Relaxed point defects in AgMg4V3O12 (I-42d)

Each is one defect in a periodic cell, named by the atoms that it adds and removes. Nearby atoms may have rearranged, and its site needn't be the most stable one. Unless it was free, the lattice is the bulk crystal's, which may come from another functional.

V in place of one O atom (Ag4Mg16O47V13, charge +5, atomic moments summing to 1.8 μB), loosely relaxed in r2SCAN:
80
Lattice="-6.8796 -6.8796 0 6.8796 -6.8796 0 3.4398 -3.4398 9.6842" pbc="T T T"
Ag 3.413 -3.517 0.103
Mg 0.117 -3.403 0.3
Mg 0.019 -10.389 0.521
O -0.511 -8.357 0.637
O -0.4 -1.431 0.588
O 0.244 -12.351 0.817
O -3.307 -8.041 1.02
O 0.475 -5.555 0.968
O 3.55 -5.566 1.148
O 3.529 -8.521 1.391
O -3.659 -5.227 1.37
O -1.343 -3.789 1.704
O 1.609 -3.177 1.738
O 1.257 -10.053 2.133
V -4.465 -8.6 2.237
Mg 5.432 -8.573 2.19
Mg 1.415 -12.207 2.339
Mg -1.704 -8.438 2.36
O -1.259 -10.648 2.473
V 4.582 -5.211 2.507
Mg 1.781 -5.126 2.45
V -2.458 -4.735 2.51
V 2.493 -8.989 2.642
O 1.405 -14.19 2.738
O 5.393 -6.666 2.934
O -1.852 -6.226 3.151
O 1.907 -7.51 3.281
O -3.404 -8.968 3.529
O 3.558 -10.301 3.551
O 3.4 -4.851 3.698
O 6.347 -9.043 3.88
O -0.49 -8.596 3.92
O 0.466 -4.903 3.925
O 0.606 -11.975 4.143
Mg 6.862 -7.137 4.284
V -0.166 -10.2 4.415
Mg -0.003 -6.756 4.533
Ag -3.416 -6.786 4.641
Ag 3.47 -7.046 4.801
V 0.007 -3.501 4.822
Mg 3.364 -3.409 5.232
O -1.408 -10.652 5.445
O 1.325 -10.022 5.471
Mg 3.619 -10.246 5.561
O 1.403 -2.972 5.636
O 1.524 -13.832 5.683
O 5.489 -10.831 5.755
V 1.37 -12.086 5.882
O 5.542 -6.805 5.858
O 1.343 -6.919 6.022
O -1.372 -6.762 6.042
O -3.126 -8.768 6.64
O 3.166 -4.94 6.713
O 2.927 -11.796 6.873
O 3.719 -8.784 6.853
Mg 1.744 -15.347 7.121
Mg -1.739 -11.88 7.164
Mg 1.651 -8.637 7.182
V 5.189 -7.856 7.187
Mg 5.286 -12.036 7.32
V -1.763 -7.915 7.251
V 1.79 -5.827 7.278
O 0.349 -11.871 7.402
O 6.595 -8.721 7.639
O -0.292 -8.74 7.744
O 7.255 -11.834 7.829
V 1.845 -12.052 8.427
O 4.889 -6.721 8.44
O 4.675 -13.707 8.537
O 2.192 -7.004 8.48
O 8.912 -9.808 8.602
O -1.962 -10.578 8.681
O 1.962 -13.734 8.777
O 4.945 -10.694 8.81
O 1.957 -10.053 8.763
Mg 6.981 -10.195 9.073
Mg -0.182 -9.928 9.389
V -3.466 -10.275 9.476
Ag 0.014 -6.761 9.503
V 3.539 -10.269 9.646

V in place of one O atom (Ag4Mg16O47V13, charge +7), loosely relaxed in r2SCAN:
80
Lattice="-6.8796 -6.8796 0 6.8796 -6.8796 0 3.4398 -3.4398 9.6842" pbc="T T T"
V -4.793 -5.023 0.038
V 0.215 -6.934 0.08
Mg -0.124 -10.125 0.26
Mg 0.066 -3.508 0.358
V 6.385 -6.913 0.733
O -0.737 -1.659 0.711
O 0.626 -5.433 0.752
O -3.384 -5.651 1.008
O 0.223 -8.372 1.209
O -3.266 -8.281 1.169
O 3.138 -8.157 1.231
O 3.318 -5.4 1.192
O 1.456 -10.932 1.352
O -1.421 -10.561 1.771
O -1.519 -3.844 1.84
O 1.492 -3.02 1.903
V 4.538 -5.029 2.309
V -4.473 -8.545 2.393
V 1.913 -8.446 2.421
O 5.61 -6.525 2.362
V -2.26 -5.27 2.382
Mg 1.678 -4.984 2.437
Mg 4.844 -8.86 2.495
Mg -1.566 -8.638 2.469
O 1.372 -14.017 2.726
O -1.316 -6.635 2.773
Mg 1.724 -12.059 2.967
O 1.712 -6.922 3.107
O 2.921 -9.294 3.524
O 3.552 -11.801 3.684
O -3.392 -8.93 3.695
O 3.642 -4.732 3.724
O 0.011 -8.897 3.789
O 6.181 -8.883 3.928
O 0.351 -4.783 3.899
O 0.237 -11.727 4.198
Mg 6.82 -7.019 4.361
Mg 0.071 -6.75 4.389
V 6.781 -10.273 4.804
Ag 3.427 -6.87 4.784
V 0.085 -10.186 4.942
Ag -3.468 -6.943 4.851
Mg 3.244 -3.399 5.272
Mg 3.48 -10.33 5.38
O 5.439 -10.798 5.717
O 1.322 -2.927 5.655
O 1.457 -9.877 5.845
O 1.282 -13.833 5.923
O -1.331 -7.103 5.948
O 5.456 -6.798 5.86
O -1.406 -10.066 5.953
O 1.354 -6.832 5.982
O 3.157 -11.92 6.671
O 3.753 -8.817 6.79
O 3.181 -4.83 6.777
O -3.344 -8.772 6.891
V -1.713 -8.409 6.95
Mg -1.711 -12.004 7.032
V 1.682 -12.689 7.13
Mg 5.215 -12.106 7.184
V 5.13 -7.881 7.202
V 1.791 -5.784 7.249
Mg 8.441 -8.637 7.284
Mg 1.836 -8.706 7.446
O 0.221 -11.792 7.591
O 7.271 -11.758 7.745
O 6.506 -8.773 7.766
O -0.317 -8.933 8.154
O 4.767 -6.691 8.41
O 4.867 -14.113 8.54
O 2.045 -13.735 8.458
O 2.139 -7.007 8.485
O 4.892 -10.861 8.727
O 2.2 -10.166 8.904
Mg 0.351 -10.655 9.212
Mg 6.734 -10.206 9.21
O 8.779 -9.697 9.295
Ag 7.205 -13.266 9.634
Ag 6.797 -6.875 9.578
O -2.323 -9.91 9.662

V in place of one O atom (Ag4Mg16O47V13, charge -1), loosely relaxed in r2SCAN:
80
Lattice="-6.8796 -6.8796 0 6.8796 -6.8796 0 3.4398 -3.4398 9.6842" pbc="T T T"
Ag -3.323 -10.31 0.002
V -0.198 -6.97 0.043
Ag -3.435 -3.483 0.005
Mg 0.002 -10.394 0.458
Mg 0.025 -3.342 0.463
O -0.485 -8.467 0.846
O -0.427 -1.387 0.84
O 0.399 -12.336 0.871
O 0.121 -5.413 0.99
O -3.388 -8.231 1.146
O -3.397 -5.585 1.076
O 3.487 -8.223 1.165
O 3.345 -5.521 1.164
O -1.536 -3.653 1.738
V -1.72 -5.439 1.759
O 1.55 -10.079 1.928
O 1.523 -3.176 1.921
O -1.483 -10.709 2.085
Mg 1.8 -12.167 2.281
Mg 5.194 -8.658 2.367
V -4.448 -8.649 2.427
V 2.386 -8.641 2.42
Mg 1.618 -5.166 2.391
Mg -1.616 -8.685 2.512
V 4.44 -5.204 2.474
O 1.516 -14.153 2.888
O 1.53 -7.19 2.854
O 5.297 -6.644 2.933
O -1.408 -6.704 2.954
O 3.507 -9.051 3.693
O -3.324 -9.001 3.681
O 3.307 -4.8 3.713
O 0.522 -11.966 3.908
O 6.423 -8.946 3.94
O -0.238 -8.9 3.979
O 0.403 -4.894 3.999
Ag 3.91 -12.628 4.212
Mg 6.847 -7.004 4.313
Mg 0.047 -6.935 4.385
V -0.091 -10.42 4.817
Ag 3.414 -6.889 4.83
V 0.031 -3.441 4.849
Mg -3.474 -10.262 5.303
V 1.76 -11.941 5.352
Mg 3.676 -10.089 5.435
O -1.535 -10.847 5.629
O 1.543 -10.074 5.715
O 1.436 -2.941 5.693
O 5.544 -10.67 5.833
O 1.327 -6.996 5.988
O 5.529 -6.855 5.988
O -1.369 -6.753 5.953
O 1.344 -13.606 6.065
O -3.127 -8.767 6.725
O 3.21 -11.748 6.816
O 3.062 -4.958 6.769
O 3.726 -8.746 6.872
Mg 1.751 -15.36 7.234
Mg 1.679 -8.718 7.222
V -1.733 -7.881 7.194
V 5.177 -7.892 7.316
V 1.685 -5.873 7.266
Mg 5.061 -5.087 7.261
Mg 5.135 -11.929 7.388
V 1.69 -12.409 7.619
O -0.324 -8.815 7.635
O 7.172 -11.866 7.801
O 6.58 -8.772 7.766
O 0.069 -11.825 7.879
O 4.806 -13.692 8.525
O 2.124 -6.992 8.495
O 2.137 -13.902 8.565
O 1.917 -10.197 8.623
O 4.779 -6.773 8.564
O -2.106 -10.655 8.744
O 8.834 -9.864 8.78
O 4.848 -10.627 8.998
Mg -0.133 -10.297 9.196
Mg 6.858 -10.287 9.236
V 10.252 -10.279 9.646

V in place of one O atom (Ag4Mg16O47V13, charge +2, atomic moments summing to 0.9 μB), loosely relaxed in r2SCAN:
80
Lattice="-6.8796 -6.8796 0 6.8796 -6.8796 0 3.4398 -3.4398 9.6842" pbc="T T T"
Ag 3.408 -3.51 0.043
V 0.206 -6.996 0.312
Mg 0.097 -3.286 0.304
Mg -0.001 -10.535 0.503
O -0.565 -8.61 0.643
O -0.509 -1.454 0.814
O 0.452 -12.439 0.885
O -0.195 -5.228 0.994
O 3.515 -8.309 1.062
O -3.365 -8.195 1.071
O 3.381 -5.57 1.149
O -3.399 -5.478 1.139
O 1.515 -3.151 1.822
O 1.548 -10.124 1.879
V -1.84 -5.265 1.885
O -1.438 -10.722 2.12
O 1.248 -7.169 2.109
V 2.29 -8.617 2.226
O -1.808 -3.664 2.329
Mg 1.744 -12.133 2.386
Mg -1.629 -8.688 2.419
V -4.451 -8.619 2.354
Mg 5.158 -8.537 2.41
Mg 1.597 -5.092 2.381
V 4.45 -5.201 2.468
O 1.522 -14.12 2.813
O -1.519 -6.668 2.921
O 5.357 -6.593 2.944
O -3.346 -8.986 3.612
O 3.273 -8.805 3.65
O 3.289 -4.8 3.686
O 6.434 -8.93 3.938
O -0.177 -8.839 3.9
O 0.395 -4.926 3.957
O 0.603 -11.836 4.132
Mg 6.907 -7.001 4.272
Ag 3.72 -12.781 4.372
Mg -0.118 -6.84 4.461
V 0.015 -10.291 4.799
Ag 3.39 -6.833 4.841
V -0.009 -3.461 4.82
Mg 3.578 -10.046 5.243
Mg -3.493 -10.256 5.277
O -1.441 -10.676 5.592
O 1.49 -13.856 5.742
O 5.439 -10.72 5.724
O 1.396 -3.02 5.686
O 1.516 -10.092 5.768
O 5.591 -6.834 5.927
V 1.687 -12.19 5.996
O 1.294 -6.982 5.959
O -1.436 -6.768 5.991
O 3.132 -4.982 6.709
O -3.133 -8.802 6.76
O 3.751 -8.785 6.794
O 3.158 -11.939 7.108
Mg 1.748 -15.358 7.203
Mg -1.692 -11.97 7.163
V -1.747 -7.925 7.24
V 5.211 -7.92 7.21
V 1.726 -5.868 7.205
Mg 5.191 -11.964 7.304
Mg 1.759 -8.771 7.367
O 0.384 -11.846 7.516
O 7.212 -11.854 7.739
O -0.3 -8.823 7.706
O 6.608 -8.799 7.692
V 1.917 -12.116 8.456
O 2.15 -6.984 8.473
O 4.848 -6.792 8.467
O 4.761 -13.754 8.557
O 1.992 -13.858 8.717
O 8.935 -9.855 8.745
O -2.026 -10.794 8.76
O 4.942 -10.626 8.934
O 1.975 -10.212 8.935
Mg 6.992 -10.297 9.157
Mg -0.152 -10.214 9.234
Ag 0.056 -6.924 9.584
V 3.425 -3.481 9.63

V in place of one O atom (Ag4Mg16O47V13, charge +4, atomic moments summing to 0.8 μB), loosely relaxed in r2SCAN:
80
Lattice="-6.8796 -6.8796 0 6.8796 -6.8796 0 3.4398 -3.4398 9.6842" pbc="T T T"
Ag 3.385 -3.574 0.05
Mg 0.026 -3.355 0.373
Mg 0.142 -10.392 0.482
O -0.467 -8.395 0.636
O 0.264 -12.343 0.848
O -0.476 -1.4 0.765
O 0.385 -5.438 0.869
O -3.25 -8.189 0.951
O 3.443 -8.245 1.113
O 3.608 -5.501 1.172
O -3.625 -5.419 1.307
O -1.444 -3.708 1.815
O 1.583 -3.157 1.785
O 1.433 -10.067 2.052
V -4.409 -8.627 2.231
Mg 5.209 -8.607 2.339
V -2.238 -5.133 2.291
Mg 1.488 -12.163 2.353
Mg -1.59 -8.589 2.402
V 2.379 -8.641 2.408
Mg 1.715 -5.143 2.418
O -1.191 -10.682 2.583
V 4.58 -5.204 2.566
O 1.535 -14.164 2.752
O 1.519 -7.204 2.827
O 5.376 -6.654 3.011
O -1.596 -6.597 2.973
O -3.35 -9.023 3.527
O 3.526 -9.109 3.632
O 3.342 -4.841 3.71
O 6.447 -8.99 3.873
O 0.401 -4.861 3.91
O -0.347 -8.739 4.03
O 0.668 -12.002 4.185
Mg 6.922 -7.104 4.299
Mg 0.034 -6.796 4.389
V -0.159 -10.359 4.477
Ag -3.347 -6.834 4.624
Ag 3.431 -6.928 4.845
V -0.022 -3.467 4.821
Mg 3.334 -3.424 5.252
Mg 3.58 -10.014 5.396
O -1.434 -10.745 5.489
O 1.423 -10.192 5.58
O 1.559 -13.804 5.748
O 5.375 -10.765 5.66
O 1.377 -2.979 5.678
O 1.34 -6.979 5.962
O -1.374 -6.766 5.954
O 5.606 -6.842 5.955
V 1.473 -12.086 6.061
O -3.126 -8.773 6.664
O 3.126 -4.949 6.702
O 3.701 -8.75 6.878
O 3.029 -11.812 7.013
Mg 1.734 -15.388 7.18
Mg 5.195 -11.984 7.235
Mg -1.78 -11.94 7.196
Mg 1.65 -8.666 7.206
V -1.735 -7.909 7.194
V 1.73 -5.844 7.219
V 5.187 -7.877 7.259
O 0.303 -11.917 7.496
O 7.196 -11.837 7.696
O -0.314 -8.811 7.693
O 6.591 -8.756 7.733
O 4.754 -13.703 8.489
V 1.84 -12.104 8.473
O 2.11 -6.965 8.483
O 4.817 -6.73 8.491
O -2.025 -10.68 8.742
O 8.901 -9.877 8.652
O 2.025 -13.78 8.783
O 4.916 -10.662 8.801
O 1.939 -10.1 8.783
Mg 6.981 -10.311 9.152
Mg -0.224 -10.057 9.315
Ag 0.021 -6.818 9.598
V 3.383 -3.431 9.576
V 3.522 -10.269 9.655

V in place of one O atom (Ag4Mg16O47V13, charge +6, atomic moments summing to 0.9 μB), loosely relaxed in r2SCAN:
80
Lattice="-6.8796 -6.8796 0 6.8796 -6.8796 0 3.4398 -3.4398 9.6842" pbc="T T T"
V 0.218 -6.923 0.068
Mg -0.105 -10.11 0.282
Mg 0.055 -3.503 0.366
V 6.366 -6.913 0.683
O -0.77 -1.665 0.7
O 0.622 -5.423 0.752
O -3.387 -5.656 1.013
O -3.259 -8.287 1.177
O 0.21 -8.343 1.202
O 3.12 -8.149 1.232
O 3.315 -5.401 1.19
O 1.405 -10.922 1.339
O -1.451 -10.539 1.773
O -1.525 -3.843 1.855
O 1.488 -3.023 1.908
O 5.633 -6.499 2.328
V 4.536 -5.023 2.307
V -4.462 -8.553 2.406
V 1.907 -8.448 2.433
V -2.294 -5.267 2.376
Mg 1.672 -4.985 2.441
Mg 4.853 -8.857 2.489
Mg -1.566 -8.622 2.473
O 1.411 -14.033 2.783
O -1.344 -6.629 2.793
Mg 1.715 -12.054 2.909
O 1.697 -6.919 3.106
O 2.945 -9.265 3.536
O 3.523 -11.796 3.689
O -3.383 -8.939 3.704
O 3.637 -4.74 3.725
O 0.026 -8.899 3.764
O 6.183 -8.871 3.935
O 0.351 -4.783 3.909
O 0.243 -11.744 4.175
Mg 6.848 -7.01 4.368
Mg 0.051 -6.752 4.403
V 6.781 -10.27 4.808
Ag 3.437 -6.874 4.778
V 0.072 -10.203 4.92
Ag -3.421 -6.947 4.897
Mg 3.282 -3.389 5.3
Mg 3.466 -10.343 5.373
O 5.438 -10.792 5.724
O 1.327 -2.935 5.654
O 1.445 -9.903 5.841
O 1.293 -13.836 5.941
O -1.403 -10.119 5.901
O 5.469 -6.786 5.861
O -1.302 -7.061 5.963
O 1.369 -6.846 5.978
O 3.153 -11.914 6.687
O 3.75 -8.806 6.777
O 3.184 -4.854 6.786
O -3.319 -8.855 6.896
Mg -1.695 -11.979 7.025
V -1.714 -8.345 7.029
V 1.688 -12.694 7.152
Mg 5.22 -12.137 7.182
V 5.129 -7.873 7.196
Mg 8.47 -8.651 7.291
V 1.794 -5.802 7.255
Mg 1.816 -8.717 7.427
O 0.226 -11.812 7.638
O 7.276 -11.771 7.75
O 6.511 -8.763 7.754
O -0.288 -8.955 8.116
O 4.76 -6.692 8.408
O 4.864 -14.014 8.501
O 2.068 -13.746 8.47
O 2.132 -7.026 8.489
O 4.895 -10.845 8.712
O 2.203 -10.165 8.895
Mg 0.351 -10.631 9.236
Mg 6.734 -10.213 9.193
O 8.752 -9.698 9.247
Ag 6.794 -6.871 9.577
Ag 7.185 -13.287 9.653
O -2.345 -9.954 9.681
V -1.372 -8.463 9.661

V in place of one Mg atom (Ag4Mg15O48V13, charge +3), loosely relaxed in r2SCAN:
80
Lattice="-6.8796 -6.8796 0 6.8796 -6.8796 0 3.4398 -3.4398 9.6842" pbc="T T T"
V -0.005 -6.9 0.017
V 6.877 -6.917 0.06
Mg -0.068 -10.302 0.427
Mg 0 -3.5 0.433
O -0.335 -8.337 0.937
O 0.381 -5.472 0.894
O -0.381 -1.474 0.89
O 0.485 -12.299 1.007
O -3.419 -8.206 1.14
O 3.445 -8.267 1.182
O 3.351 -5.575 1.163
O -3.683 -5.513 1.197
O -1.525 -10.636 1.94
O -1.599 -3.782 1.941
O 1.536 -3.147 1.893
O 1.561 -10.223 2.027
V 1.6 -12.047 2.437
V -4.53 -8.605 2.377
Mg -1.684 -8.599 2.397
Mg 5.214 -8.614 2.44
V -2.468 -5.168 2.421
Mg 1.649 -5.181 2.416
V 4.458 -5.171 2.421
V 2.371 -8.623 2.462
O 1.559 -13.861 2.818
O 1.523 -7.22 2.946
O -1.608 -6.555 2.92
O 5.362 -6.583 2.892
O 3.166 -11.703 3.639
O 3.481 -9.016 3.701
O -3.457 -8.945 3.659
O 3.363 -4.772 3.691
O 0.464 -11.787 3.828
O 6.585 -8.887 3.882
O -0.427 -8.854 3.973
O 0.4 -4.878 3.95
Mg 6.82 -6.922 4.403
Mg -0.009 -6.839 4.419
V -0.024 -10.288 4.79
V 0.01 -3.443 4.814
Ag -3.424 -6.972 4.949
Ag 3.424 -6.857 4.866
Mg 3.395 -3.474 5.325
Mg 3.43 -10.31 5.37
O -1.415 -10.783 5.626
O 5.427 -10.706 5.645
O 1.366 -9.946 5.692
O 1.414 -3.058 5.724
O 1.313 -13.8 5.948
O 1.333 -6.948 6.01
O 5.512 -6.852 5.985
O -1.336 -6.803 6.023
O 3.115 -11.833 6.756
O -3.127 -8.839 6.762
O 3.712 -8.826 6.798
O 3.133 -4.952 6.801
V 1.695 -12.708 7.236
Mg 5.16 -11.953 7.238
Mg -1.736 -12.008 7.256
Mg 1.713 -8.674 7.297
Mg 8.588 -8.679 7.265
V 5.142 -7.957 7.267
V -1.731 -7.939 7.275
V 1.717 -5.833 7.273
O 0.274 -11.844 7.729
O -0.323 -8.834 7.741
O 6.569 -8.82 7.748
O 7.193 -11.811 7.762
O 2.08 -13.832 8.498
O 2.094 -6.952 8.546
O 4.773 -6.829 8.525
O 4.752 -13.741 8.567
O -2.061 -10.701 8.826
O 4.848 -10.728 8.807
O 1.978 -9.948 8.862
O 8.916 -9.876 8.915
Mg -0.01 -10.349 9.154
Mg 6.836 -10.308 9.206
Ag 6.874 -13.685 9.583
Ag 6.881 -6.929 9.655

V in place of one Mg atom (Ag4Mg15O48V13, charge +2, atomic moments summing to 1 μB), loosely relaxed in r2SCAN:
80
Lattice="-6.8796 -6.8796 0 6.8796 -6.8796 0 3.4398 -3.4398 9.6842" pbc="T T T"
V -0.01 -6.891 0.007
V 6.879 -6.915 0.058
Mg -0.002 -3.486 0.445
Mg -0.041 -10.286 0.457
O -0.375 -8.318 0.915
O 0.382 -5.463 0.885
O -0.409 -1.47 0.874
O 0.5 -12.301 0.989
O -3.399 -8.223 1.14
O 3.458 -8.245 1.174
O 3.349 -5.563 1.159
O -3.622 -5.545 1.162
O -1.524 -10.638 1.936
O -1.581 -3.779 1.933
O 1.514 -3.131 1.909
O 1.503 -10.121 2.026
V 1.605 -12.055 2.431
V -4.513 -8.598 2.39
Mg -1.683 -8.603 2.408
Mg 5.199 -8.616 2.436
V -2.459 -5.172 2.402
Mg 1.642 -5.175 2.42
V 4.458 -5.169 2.42
V 2.373 -8.622 2.453
O 1.513 -13.953 2.85
O 1.509 -7.214 2.939
O -1.598 -6.558 2.919
O 5.359 -6.58 2.884
O 3.181 -11.693 3.617
O -3.433 -8.961 3.67
O 3.49 -9.016 3.699
O 3.357 -4.775 3.689
O 0.458 -11.787 3.876
O 6.524 -8.901 3.916
O -0.442 -8.857 3.984
O 0.392 -4.88 3.956
Mg -0.008 -6.855 4.402
Mg 6.845 -6.921 4.38
V -0.018 -10.298 4.791
V -0.004 -3.45 4.826
Ag -3.419 -6.945 4.928
Ag 3.424 -6.87 4.854
Mg 3.406 -3.463 5.318
Mg 3.422 -10.313 5.351
O -1.42 -10.781 5.635
O 5.419 -10.723 5.663
O 1.377 -9.932 5.692
O 1.412 -3.055 5.719
O 1.317 -13.819 5.971
O 1.331 -6.946 6.005
O 5.523 -6.853 5.981
O -1.333 -6.805 6.025
O 3.115 -11.836 6.758
O -3.129 -8.836 6.771
O 3.718 -8.823 6.792
O 3.133 -4.952 6.795
V 1.7 -12.715 7.246
Mg -1.731 -12.004 7.246
Mg 5.159 -11.961 7.246
Mg 1.707 -8.671 7.282
Mg 8.59 -8.678 7.263
V 5.146 -7.953 7.263
V -1.73 -7.938 7.276
V 1.718 -5.834 7.27
O 0.277 -11.847 7.734
O -0.326 -8.836 7.744
O 7.195 -11.811 7.759
O 6.569 -8.822 7.752
O 2.092 -13.829 8.512
O 2.095 -6.95 8.54
O 4.769 -6.827 8.52
O 4.754 -13.734 8.564
O -2.057 -10.718 8.83
O 4.849 -10.731 8.809
O 1.983 -9.937 8.84
O 8.92 -9.874 8.904
Mg -0.002 -10.352 9.168
Mg 6.842 -10.318 9.217
Ag 6.873 -13.708 9.623
Ag 6.875 -6.919 9.659
